Relaxed structures: Pnma Cr3C(010) on Fm-3m PtSn2(111)

3 cells of Cr3C(010) on 4 of PtSn2(111), with [001] along [10-1]; the film is strained by +2.1% and +1.6% in the plane and −1.7% along its normal. The learned potential PET-MAD placed the film on the substrate, for up to three pairs of terminations. DFT then relaxed up to 6 Å on each side of the interface, with the rest of the substrate held and the rest of the film rigid, and the same atoms of each slab alone.

The interface (24 C, 72 Cr, 16 Pt and 32 Sn atoms), relaxed in r2SCAN+rVV10:
144
Lattice="4.5643 0 0 0 15.8113 0 0 0 40.32" pbc="T T F"
Sn 4.564 2.623 6.984
Sn 2.281 6.576 6.984
Sn 4.564 10.529 6.984
Sn 2.281 14.482 6.984
Pt 2.283 3.944 8.087
Pt 0 7.897 8.087
Pt 2.283 11.85 8.087
Pt 0 15.803 8.087
Sn 2.284 1.31 8.866
Sn 0.002 5.263 8.866
Sn 2.284 9.216 8.866
Sn 0.002 13.169 8.866
Sn 4.564 -0.001 10.794
Sn 2.282 3.952 10.794
Sn 4.564 7.904 10.794
Sn 2.282 11.857 10.794
Pt 2.282 1.318 11.71
Pt 0 5.27 11.71
Pt 2.282 9.223 11.71
Pt 0 13.176 11.71
Sn 0 2.635 12.642
Sn 2.282 6.588 12.642
Sn 0 10.541 12.642
Sn 2.282 14.494 12.642
Sn 2.282 1.318 14.505
Sn 0 5.27 14.505
Sn 2.282 9.223 14.505
Sn 0 13.176 14.505
Pt 0.011 10.557 15.35
Pt 0.023 2.611 15.379
Pt 2.258 6.58 15.359
Pt 2.291 14.509 15.415
Sn 2.317 3.916 16.296
Sn 4.49 8.015 16.439
Sn 2.282 11.736 16.545
Sn 0.02 15.798 16.452
Sn 2.109 6.448 18.071
Sn 0.065 2.611 18.166
Sn 2.355 14.438 18.228
Sn 4.131 10.618 18.931
Pt 2.433 3.904 19.049
Pt 4.223 7.721 19.145
Pt 4.314 0.18 19.318
Sn 0.198 5.073 20.074
Sn 2.073 1.388 20.268
Sn 1.851 8.475 20.329
Pt 1.853 11.171 20.414
Sn 0.744 13.722 20.492
Cr 3.973 9.411 21.578
Cr 2.751 4.128 21.763
Cr 4.29 1.389 21.944
Cr 4.256 6.972 21.905
Cr 4.055 11.81 21.94
Cr 3.185 14.744 21.862
Cr 2 12.778 22.619
Cr 1.089 15.499 22.606
Cr 1.877 2.308 22.708
Cr 0.849 4.832 22.667
Cr 1.257 10.128 22.67
Cr 1.899 7.587 22.755
Cr 3.35 0.387 23.801
Cr 4.087 3.063 23.775
Cr 3.253 5.718 23.816
Cr 4.157 8.36 23.835
C 0.681 11.767 23.826
Cr 4.184 13.574 23.76
C 0.575 1.28 23.916
C 2.281 3.936 23.895
C 0.551 6.512 23.874
Cr 3.409 10.888 23.857
C 2.317 14.403 23.857
C 2.332 9.128 24.026
Cr 1.849 2.296 25.102
Cr 0.984 4.909 25.1
Cr 1.845 7.517 25.132
Cr 1.057 10.191 25.126
Cr 1.912 12.806 25.078
Cr 1.044 15.45 25.058
Cr 3.315 4.111 25.84
Cr 4.132 6.743 25.846
Cr 4.182 12.046 25.835
Cr 3.347 14.639 25.82
Cr 4.141 1.476 25.85
Cr 3.335 9.386 25.875
Cr 1.86 0.734 27.097
C 2.9 2.511 27.099
Cr 1.048 3.368 27.099
C 0.009 5.146 27.098
Cr 1.86 6.004 27.097
C 2.9 7.781 27.099
Cr 1.048 8.639 27.099
C 0.009 10.416 27.098
Cr 1.86 11.275 27.097
C 2.9 13.052 27.099
Cr 1.048 13.909 27.099
C 0.009 15.687 27.098
Cr 4.149 1.477 28.352
Cr 3.324 4.113 28.352
Cr 4.149 6.747 28.352
Cr 3.324 9.384 28.352
Cr 4.149 12.018 28.352
Cr 3.324 14.654 28.352
Cr 1.868 2.23 29.071
Cr 1.043 4.869 29.072
Cr 1.868 7.501 29.071
Cr 1.043 10.139 29.072
Cr 1.868 12.771 29.071
Cr 1.043 15.41 29.072
C 0.579 1.222 30.313
C 2.33 3.856 30.315
C 0.579 6.492 30.313
C 2.33 9.127 30.315
C 0.579 11.763 30.313
C 2.33 14.397 30.315
Cr 3.331 0.37 30.363
Cr 4.14 3.003 30.367
Cr 3.331 5.64 30.363
Cr 4.14 8.273 30.367
Cr 3.331 10.911 30.363
Cr 4.14 13.544 30.367
Cr 1.859 2.243 31.517
Cr 1.047 4.881 31.518
Cr 1.859 7.513 31.517
Cr 1.047 10.151 31.518
Cr 1.859 12.784 31.517
Cr 1.047 15.422 31.518
Cr 4.168 1.485 32.414
Cr 3.295 4.12 32.412
Cr 4.168 6.755 32.414
Cr 3.295 9.391 32.412
Cr 4.168 12.026 32.414
Cr 3.295 14.661 32.412
Cr 1.908 0.638 33.373
C 2.771 2.454 33.365
Cr 0.988 3.269 33.368
C 0.126 5.088 33.364
Cr 1.908 5.908 33.373
C 2.771 7.725 33.365
Cr 0.988 8.54 33.368
C 0.126 10.358 33.364
Cr 1.908 11.179 33.373
C 2.771 12.995 33.365
Cr 0.988 13.81 33.368
C 0.126 15.629 33.364

The strained slab of Pnma Cr3C(010) alone (24 C and 72 Cr atoms), relaxed in r2SCAN+rVV10:
96
Lattice="4.5643 0 0 0 15.8113 0 0 0 25.6" pbc="T T F"
Cr 3.993 1.432 7.095
Cr 3.53 4.067 7.095
Cr 3.994 6.704 7.095
Cr 3.532 9.336 7.095
Cr 3.993 11.973 7.095
Cr 3.528 14.608 7.095
Cr 1.873 2.291 7.692
Cr 1.082 4.925 7.692
Cr 1.872 7.562 7.692
Cr 1.082 10.195 7.692
Cr 1.873 12.832 7.692
Cr 1.083 15.466 7.692
Cr 3.359 0.397 8.852
C 0.655 1.235 8.94
Cr 4.161 3.032 8.852
C 2.302 3.87 8.94
Cr 3.359 5.667 8.851
C 0.655 6.505 8.94
Cr 4.161 8.302 8.852
C 2.302 9.141 8.94
Cr 3.359 10.938 8.852
C 0.655 11.776 8.94
Cr 4.161 13.573 8.851
C 2.301 14.411 8.94
Cr 1.907 2.265 10.158
Cr 1.048 4.899 10.158
Cr 1.908 7.535 10.158
Cr 1.048 10.17 10.158
Cr 1.908 12.806 10.158
Cr 1.048 15.44 10.158
Cr 4.186 1.477 10.923
Cr 3.335 4.112 10.923
Cr 4.186 6.747 10.923
Cr 3.335 9.382 10.923
Cr 4.186 12.018 10.923
Cr 3.335 14.653 10.923
Cr 1.884 0.726 12.155
C 2.925 2.503 12.157
Cr 1.073 3.36 12.157
C 0.033 5.138 12.156
Cr 1.884 5.997 12.155
C 2.925 7.773 12.157
Cr 1.073 8.631 12.157
C 0.033 10.409 12.156
Cr 1.884 11.267 12.155
C 2.925 13.044 12.157
Cr 1.073 13.901 12.157
C 0.033 15.679 12.156
Cr 4.174 1.469 13.41
Cr 3.348 4.106 13.411
Cr 4.174 6.74 13.41
Cr 3.348 9.376 13.411
Cr 4.174 12.01 13.41
Cr 3.348 14.647 13.411
Cr 1.893 2.223 14.129
Cr 1.067 4.861 14.131
Cr 1.893 7.493 14.129
Cr 1.067 10.132 14.131
Cr 1.893 12.764 14.129
Cr 1.067 15.402 14.131
Cr 3.355 0.362 15.421
C 0.604 1.214 15.371
Cr 4.164 2.995 15.425
C 2.354 3.849 15.373
Cr 3.355 5.633 15.421
C 0.604 6.485 15.371
Cr 4.164 8.266 15.425
C 2.354 9.119 15.373
Cr 3.355 10.903 15.421
C 0.604 11.755 15.371
Cr 4.164 13.536 15.425
C 2.354 14.39 15.373
Cr 1.883 2.235 16.575
Cr 1.072 4.873 16.576
Cr 1.883 7.506 16.575
Cr 1.072 10.144 16.576
Cr 1.883 12.776 16.575
Cr 1.072 15.414 16.576
Cr 4.192 1.477 17.473
Cr 3.32 4.113 17.47
Cr 4.192 6.748 17.473
Cr 3.32 9.383 17.47
Cr 4.192 12.018 17.473
Cr 3.32 14.654 17.47
Cr 1.932 0.63 18.431
C 2.795 2.447 18.423
Cr 1.013 3.262 18.426
C 0.151 5.08 18.422
Cr 1.932 5.901 18.431
C 2.795 7.717 18.423
Cr 1.013 8.532 18.426
C 0.151 10.351 18.422
Cr 1.932 11.171 18.431
C 2.795 12.988 18.423
Cr 1.013 13.803 18.426
C 0.151 15.621 18.422

The interface (24 C, 72 Cr, 16 Pt and 32 Sn atoms), relaxed in r2SCAN+rVV10:
144
Lattice="4.5643 0 0 0 15.8113 0 0 0 40.32" pbc="T T F"
Sn 4.564 2.623 6.914
Sn 2.281 6.576 6.914
Sn 4.564 10.529 6.914
Sn 2.281 14.482 6.914
Pt 2.283 3.944 8.017
Pt 0 7.897 8.017
Pt 2.283 11.85 8.017
Pt 0 15.803 8.017
Sn 2.284 1.31 8.796
Sn 0.002 5.263 8.796
Sn 2.284 9.216 8.796
Sn 0.002 13.169 8.796
Sn 4.564 -0.001 10.724
Sn 2.282 3.952 10.724
Sn 4.564 7.904 10.724
Sn 2.282 11.857 10.724
Pt 2.282 1.318 11.64
Pt 0 5.27 11.64
Pt 2.282 9.223 11.64
Pt 0 13.176 11.64
Sn 0 2.635 12.572
Sn 2.282 6.588 12.572
Sn 0 10.541 12.572
Sn 2.282 14.494 12.572
Sn 2.282 1.318 14.435
Sn 0 5.27 14.435
Sn 2.282 9.223 14.435
Sn 0 13.176 14.435
Pt 4.536 2.646 15.348
Pt 2.343 6.572 15.32
Pt 2.224 14.481 15.32
Pt 0.031 10.554 15.35
Sn 4.436 0.025 16.291
Sn 0.132 7.927 16.285
Sn 2.203 3.943 16.354
Sn 2.368 11.854 16.353
Sn 4.37 2.719 18.21
Sn 2.709 6.465 18.166
Sn 0.214 10.629 18.203
Sn 1.879 14.385 18.156
Pt 0.629 7.949 18.942
Pt 3.954 0.038 18.959
Pt 2.183 3.942 19.203
Pt 2.399 11.865 19.209
Sn 2.972 9.094 19.933
Sn 1.601 1.181 19.961
Sn 0.326 5.544 20.233
Sn 4.308 13.427 20.223
Cr 2.7 5.177 21.724
Cr 1.945 13.085 21.729
Cr 2.111 2.923 21.815
Cr 1.548 7.807 21.771
Cr 2.532 10.826 21.814
Cr 3.11 15.725 21.759
Cr 0.542 0.758 22.691
Cr 4.108 8.666 22.689
Cr 4.264 3.416 22.808
Cr 0.372 6.088 22.821
Cr 0.388 11.321 22.81
Cr 4.277 13.995 22.813
C 3.259 1.636 22.927
C 3.079 6.911 22.888
C 1.392 9.54 22.927
C 1.576 14.817 22.886
C 1.409 4.355 23.02
C 3.24 12.259 23.017
Cr 2.821 0.043 24.131
Cr 1.973 2.671 24.144
Cr 2.745 5.313 24.137
Cr 1.832 7.949 24.133
Cr 2.679 10.576 24.145
Cr 1.904 13.218 24.134
Cr 4.253 1.887 24.807
Cr 4.136 7.174 24.821
Cr 0.398 9.792 24.807
Cr 0.515 15.08 24.819
Cr 0.434 4.505 24.863
Cr 4.215 12.414 24.862
C 3.805 0.302 26.096
Cr 1.923 1.103 26.09
C 0.894 2.924 26.115
Cr 2.764 3.735 26.111
C 3.767 5.575 26.108
Cr 1.884 6.383 26.121
C 0.848 8.207 26.096
Cr 2.728 9.01 26.091
C 3.76 10.831 26.114
Cr 1.889 11.641 26.112
C 0.885 13.48 26.108
Cr 2.767 14.29 26.119
Cr 4.195 1.903 27.359
Cr 0.457 4.537 27.358
Cr 4.195 7.173 27.359
Cr 0.457 9.808 27.358
Cr 4.195 12.444 27.359
Cr 0.457 15.078 27.358
Cr 2.74 0.02 28.077
Cr 1.914 2.659 28.079
Cr 2.74 5.291 28.077
Cr 1.914 7.929 28.079
Cr 2.74 10.561 28.077
Cr 1.914 13.2 28.079
Cr 0.464 0.789 29.308
C 3.168 1.628 29.344
Cr 4.185 3.425 29.309
C 1.484 4.263 29.343
Cr 0.464 6.059 29.308
C 3.168 6.898 29.344
Cr 4.185 8.696 29.309
C 1.484 9.534 29.343
Cr 0.464 11.33 29.308
C 3.168 12.169 29.344
Cr 4.185 13.966 29.309
C 1.484 14.804 29.343
Cr 2.765 0.027 30.577
Cr 1.886 2.661 30.578
Cr 2.765 5.297 30.577
Cr 1.886 7.932 30.578
Cr 2.765 10.568 30.577
Cr 1.886 13.202 30.578
Cr 4.175 1.923 31.341
Cr 0.477 4.561 31.338
Cr 4.175 7.194 31.341
Cr 0.477 9.831 31.338
Cr 4.175 12.464 31.341
Cr 0.477 15.102 31.338
C 3.669 0.267 32.539
C 0.982 2.91 32.543
C 3.669 5.538 32.539
C 0.982 8.181 32.543
C 3.669 10.808 32.539
C 0.982 13.451 32.543
Cr 1.904 1.128 32.614
Cr 2.745 3.765 32.615
Cr 1.904 6.399 32.614
Cr 2.745 9.035 32.615
Cr 1.904 11.669 32.614
Cr 2.745 14.305 32.615
Cr 4.13 1.988 33.484
Cr 0.535 4.642 33.487
Cr 4.13 7.259 33.484
Cr 0.535 9.913 33.487
Cr 4.13 12.529 33.484
Cr 0.535 15.183 33.487

The strained slab of Pnma Cr3C(010) alone (24 C and 72 Cr atoms), relaxed in r2SCAN+rVV10:
96
Lattice="4.5643 0 0 0 15.8113 0 0 0 25.6" pbc="T T F"
Cr 2.701 0.044 6.957
Cr 1.985 2.678 6.957
Cr 2.701 5.315 6.957
Cr 1.985 7.949 6.957
Cr 2.701 10.585 6.957
Cr 1.985 13.219 6.957
Cr 0.472 0.811 7.878
Cr 4.21 3.448 7.879
Cr 0.472 6.081 7.878
Cr 4.21 8.719 7.879
Cr 0.472 11.352 7.878
Cr 4.21 13.989 7.879
C 3.292 1.677 7.975
C 1.393 4.312 7.972
C 3.292 6.948 7.975
C 1.393 9.583 7.972
C 3.292 12.218 7.975
C 1.393 14.853 7.972
Cr 2.759 0.033 9.185
Cr 1.923 2.667 9.183
Cr 2.759 5.303 9.185
Cr 1.923 7.938 9.183
Cr 2.759 10.574 9.185
Cr 1.923 13.208 9.183
Cr 4.197 1.889 9.921
Cr 0.488 4.524 9.92
Cr 4.197 7.159 9.921
Cr 0.488 9.795 9.92
Cr 4.197 12.43 9.921
Cr 0.488 15.065 9.92
C 3.792 0.3 11.179
Cr 1.913 1.117 11.197
C 0.893 2.935 11.18
Cr 2.771 3.752 11.196
C 3.792 5.571 11.179
Cr 1.913 6.387 11.197
C 0.893 8.205 11.18
Cr 2.771 9.022 11.196
C 3.792 10.841 11.179
Cr 1.913 11.658 11.197
C 0.893 13.476 11.18
Cr 2.771 14.293 11.196
Cr 4.211 1.904 12.441
Cr 0.473 4.538 12.441
Cr 4.211 7.175 12.441
Cr 0.473 9.809 12.441
Cr 4.211 12.445 12.441
Cr 0.473 15.079 12.441
Cr 2.756 0.021 13.16
Cr 1.93 2.66 13.161
Cr 2.756 5.292 13.16
Cr 1.93 7.93 13.161
Cr 2.756 10.562 13.16
Cr 1.93 13.201 13.161
Cr 0.48 0.79 14.39
C 3.184 1.629 14.426
Cr 4.201 3.426 14.391
C 1.5 4.264 14.425
Cr 0.48 6.061 14.39
C 3.184 6.899 14.426
Cr 4.201 8.697 14.391
C 1.5 9.535 14.425
Cr 0.48 11.331 14.39
C 3.184 12.17 14.426
Cr 4.201 13.967 14.391
C 1.5 14.805 14.425
Cr 2.781 0.028 15.659
Cr 1.902 2.662 15.661
Cr 2.781 5.298 15.659
Cr 1.902 7.933 15.661
Cr 2.781 10.569 15.659
Cr 1.902 13.203 15.661
Cr 4.191 1.925 16.424
Cr 0.493 4.562 16.421
Cr 4.191 7.195 16.424
Cr 0.493 9.832 16.421
Cr 4.191 12.465 16.424
Cr 0.493 15.103 16.421
C 3.685 0.269 17.622
C 0.998 2.911 17.625
C 3.685 5.539 17.622
C 0.998 8.182 17.625
C 3.685 10.809 17.622
C 0.998 13.452 17.625
Cr 1.92 1.13 17.696
Cr 2.761 3.766 17.698
Cr 1.92 6.4 17.696
Cr 2.761 9.036 17.698
Cr 1.92 11.67 17.696
Cr 2.761 14.307 17.698
Cr 4.146 1.99 18.566
Cr 0.551 4.643 18.569
Cr 4.146 7.26 18.566
Cr 0.551 9.914 18.569
Cr 4.146 12.53 18.566
Cr 0.551 15.184 18.569

The interface (24 C, 72 Cr, 16 Pt and 32 Sn atoms), relaxed in r2SCAN+rVV10:
144
Lattice="4.5643 0 0 0 15.8113 0 0 0 40.32" pbc="T T F"
Sn 4.564 2.623 6.91
Sn 2.281 6.576 6.91
Sn 4.564 10.529 6.91
Sn 2.281 14.482 6.91
Pt 2.283 3.944 8.013
Pt 0 7.897 8.013
Pt 2.283 11.85 8.013
Pt 0 15.803 8.013
Sn 2.284 1.31 8.792
Sn 0.002 5.263 8.792
Sn 2.284 9.216 8.792
Sn 0.002 13.169 8.792
Sn 4.564 -0.001 10.72
Sn 2.282 3.952 10.72
Sn 4.564 7.904 10.72
Sn 2.282 11.857 10.72
Pt 2.282 1.318 11.636
Pt 0 5.27 11.636
Pt 2.282 9.223 11.636
Pt 0 13.176 11.636
Sn 0 2.635 12.568
Sn 2.282 6.588 12.568
Sn 0 10.541 12.568
Sn 2.282 14.494 12.568
Sn 2.282 1.318 14.431
Sn 0 5.27 14.431
Sn 2.282 9.223 14.431
Sn 0 13.176 14.431
Pt 2.261 6.567 15.305
Pt 2.303 14.472 15.305
Pt 0.004 2.669 15.379
Pt 4.56 10.575 15.38
Sn 0.048 0.032 16.198
Sn 4.515 7.938 16.198
Sn 2.291 3.942 16.4
Sn 2.271 11.848 16.399
Sn 2.064 6.511 18.107
Sn 2.491 14.417 18.107
Sn 0.022 2.763 18.283
Sn 4.534 10.669 18.283
Pt 0.231 0.028 18.832
Pt 4.325 7.935 18.83
Pt 2.206 4.023 19.347
Pt 2.348 11.931 19.347
Sn 2.468 1.228 19.786
Sn 2.089 9.134 19.786
Sn 4.285 5.607 20.252
Sn 0.264 13.511 20.252
Cr 2.653 2.592 22.032
Cr 1.929 5.169 21.953
Cr 2.83 7.825 22.029
Cr 1.89 10.496 22.033
Cr 2.616 13.073 21.954
Cr 1.715 15.731 22.028
C 0.893 1.697 22.222
C 1.105 6.966 22.201
C 3.651 9.603 22.223
C 3.44 14.871 22.2
C 3.617 4.256 22.278
C 0.927 12.161 22.278
Cr 4.077 0.664 23.122
Cr 4.248 5.935 23.076
Cr 0.468 8.57 23.124
Cr 0.296 13.84 23.077
Cr 0.407 3.296 23.174
Cr 4.136 11.202 23.175
Cr 1.871 1.439 24.017
Cr 2.641 4.135 24.037
Cr 1.944 6.714 24.027
Cr 2.673 9.345 24.017
Cr 1.903 12.04 24.037
Cr 2.6 14.62 24.026
Cr 4.154 7.524 25.147
Cr 0.39 15.43 25.147
C 3.115 0.415 25.225
Cr 4.113 2.264 25.191
C 1.402 3.061 25.227
Cr 0.424 4.911 25.203
C 1.429 8.32 25.225
Cr 0.431 10.17 25.191
C 3.142 10.967 25.227
Cr 4.12 12.817 25.203
C 3.146 5.697 25.267
C 1.397 13.603 25.265
Cr 1.858 1.47 26.491
Cr 2.673 4.096 26.502
Cr 1.867 6.741 26.506
Cr 2.686 9.376 26.49
Cr 1.87 12.002 26.502
Cr 2.676 14.647 26.504
Cr 4.142 0.653 27.204
Cr 0.403 3.291 27.202
Cr 4.142 5.923 27.204
Cr 0.403 8.561 27.202
Cr 4.142 11.193 27.204
Cr 0.403 13.832 27.202
C 0.825 1.686 28.454
Cr 2.676 2.545 28.456
C 3.714 4.319 28.454
Cr 1.865 5.179 28.455
C 0.825 6.957 28.454
Cr 2.676 7.815 28.456
C 3.714 9.59 28.454
Cr 1.865 10.45 28.455
C 0.825 12.227 28.454
Cr 2.676 13.085 28.456
C 3.714 14.86 28.454
Cr 1.865 15.72 28.455
Cr 4.104 0.676 29.66
Cr 0.436 3.309 29.66
Cr 4.104 5.946 29.66
Cr 0.436 8.58 29.66
Cr 4.104 11.217 29.66
Cr 0.436 13.85 29.66
Cr 1.808 1.43 30.443
Cr 2.729 4.066 30.444
Cr 1.808 6.701 30.443
Cr 2.729 9.336 30.444
Cr 1.808 11.971 30.443
Cr 2.729 14.607 30.444
C 3.082 0.407 31.644
C 1.467 3.039 31.648
C 3.082 5.677 31.644
C 1.467 8.31 31.648
C 3.082 10.948 31.644
C 1.467 13.58 31.648
Cr 4.117 2.211 31.716
Cr 0.42 4.84 31.706
Cr 4.117 7.481 31.716
Cr 0.42 10.111 31.706
Cr 4.117 12.752 31.716
Cr 0.42 15.381 31.706
Cr 1.903 1.493 32.906
Cr 2.633 4.144 32.91
Cr 1.903 6.763 32.906
Cr 2.633 9.415 32.91
Cr 1.903 12.034 32.906
Cr 2.633 14.685 32.91
Cr 4.376 0.512 33.443
Cr 0.191 3.152 33.444
Cr 4.376 5.782 33.443
Cr 0.191 8.422 33.444
Cr 4.376 11.053 33.443
Cr 0.191 13.693 33.444

The strained slab of Pnma Cr3C(010) alone (24 C and 72 Cr atoms), relaxed in r2SCAN+rVV10:
96
Lattice="4.5643 0 0 0 15.8113 0 0 0 25.6" pbc="T T F"
Cr 2.714 2.546 7.135
Cr 1.827 5.181 7.135
Cr 2.714 7.817 7.135
Cr 1.827 10.451 7.135
Cr 2.714 13.087 7.135
Cr 1.827 15.722 7.135
C 0.943 1.708 7.153
C 3.599 4.343 7.153
C 0.943 6.978 7.153
C 3.599 9.614 7.153
C 0.943 12.249 7.153
C 3.599 14.884 7.153
Cr 4.154 0.692 8.126
Cr 0.388 3.327 8.126
Cr 4.154 5.962 8.126
Cr 0.388 8.598 8.126
Cr 4.154 11.233 8.126
Cr 0.388 13.868 8.126
Cr 1.901 1.496 8.994
Cr 2.641 4.131 8.994
Cr 1.901 6.766 8.994
Cr 2.641 9.401 8.994
Cr 1.901 12.037 8.994
Cr 2.641 14.672 8.994
C 3.136 0.465 10.234
Cr 4.127 2.298 10.173
C 1.407 3.099 10.233
Cr 0.416 4.933 10.173
C 3.136 5.735 10.234
Cr 4.128 7.568 10.173
C 1.407 8.37 10.233
Cr 0.416 10.204 10.173
C 3.136 11.006 10.234
Cr 4.128 12.839 10.173
C 1.407 13.64 10.233
Cr 0.416 15.474 10.173
Cr 1.868 1.505 11.483
Cr 2.674 4.141 11.482
Cr 1.868 6.776 11.483
Cr 2.674 9.411 11.482
Cr 1.868 12.046 11.483
Cr 2.674 14.682 11.482
Cr 4.142 0.684 12.191
Cr 0.403 3.323 12.189
Cr 4.142 5.955 12.191
Cr 0.403 8.593 12.189
Cr 4.142 11.225 12.191
Cr 0.403 13.864 12.189
C 0.825 1.718 13.441
Cr 2.676 2.576 13.443
C 3.714 4.351 13.441
Cr 1.865 5.211 13.443
C 0.825 6.988 13.441
Cr 2.676 7.847 13.443
C 3.714 9.621 13.441
Cr 1.865 10.481 13.443
C 0.825 12.259 13.441
Cr 2.676 13.117 13.443
C 3.714 14.892 13.441
Cr 1.865 15.752 13.443
Cr 4.104 0.707 14.647
Cr 0.436 3.341 14.648
Cr 4.104 5.978 14.647
Cr 0.436 8.611 14.648
Cr 4.104 11.248 14.647
Cr 0.436 13.882 14.648
Cr 1.808 1.462 15.43
Cr 2.729 4.097 15.432
Cr 1.808 6.732 15.43
Cr 2.729 9.368 15.432
Cr 1.808 12.003 15.43
Cr 2.729 14.638 15.432
C 3.082 0.439 16.631
C 1.467 3.071 16.636
C 3.082 5.709 16.631
C 1.467 8.341 16.636
C 3.082 10.979 16.631
C 1.467 13.612 16.636
Cr 4.117 2.243 16.703
Cr 0.42 4.872 16.694
Cr 4.117 7.513 16.703
Cr 0.42 10.143 16.694
Cr 4.117 12.783 16.703
Cr 0.42 15.413 16.694
Cr 1.903 1.524 17.894
Cr 2.633 4.176 17.897
Cr 1.903 6.795 17.894
Cr 2.633 9.446 17.897
Cr 1.903 12.065 17.894
Cr 2.633 14.717 17.897
Cr 4.376 0.544 18.43
Cr 0.191 3.183 18.431
Cr 4.376 5.814 18.43
Cr 0.191 8.454 18.431
Cr 4.376 11.084 18.43
Cr 0.191 13.724 18.431
